Relaxed surfaces of Ag2HgGeTe4 (I-4)

Miller indices refer to the conventional cell with roughly a = 6.4 Å, c = 12.4 Å. A slab's termination, or an adsorbate's site, needn't be the most stable one. Unless it was free, the lattice is the bulk crystal's, which may come from another functional.

A (123) slab (10 Ag, 5 Ge, 5 Hg and 20 Te atoms), relaxed in r2SCAN+rVV10 with the first 16 atoms held:
40
Lattice="7.6907 0 0 -2.6457 14.0169 0 0 0 25.8325" pbc="T T F"
Hg 6.245 4.082 10.727
Te -0.068 6.529 10.965
Ag 2.399 1.904 11.315
Te 3.58 4.421 11.578
Ag 3.599 13.744 11.903
Te -0.192 2.132 12.329
Ge -0.246 11.567 12.491
Te 0.986 13.86 12.739
Hg 3.599 9.389 13.079
Te 4.977 11.836 13.316
Ag -0.246 7.212 13.666
Te 0.934 9.728 13.93
Ag 3.599 5.034 14.254
Te 4.853 7.439 14.681
Ge -0.246 2.857 14.842
Te 0.986 5.15 15.091
Ge 5.078 1.064 7.305
Te 2.675 5.746 7.595
Ag 1.05 3.642 7.853
Te 6.067 3.448 7.98
Te 2.647 1.523 8.545
Hg -1.544 13.384 8.99
Te 3.429 13.338 9.17
Ag 2.349 10.899 9.565
Te -0.343 10.992 9.913
Ge 2.4 6.226 10.056
Ag -1.503 8.566 10.058
Te 3.537 8.598 10.353
Te 4.897 2.788 15.382
Hg 3.264 0.053 15.558
Ag 4.631 12.657 15.98
Te 0.822 1.12 16.446
Ag 0.807 10.575 16.594
Ag 4.992 4.901 16.944
Ge 4.714 8.521 17.085
Hg 0.541 6.72 17.336
Te 2.235 12.803 17.313
Te -1.785 10.742 17.555
Te 2.289 8.71 18.077
Te 5.78 6.733 18.679
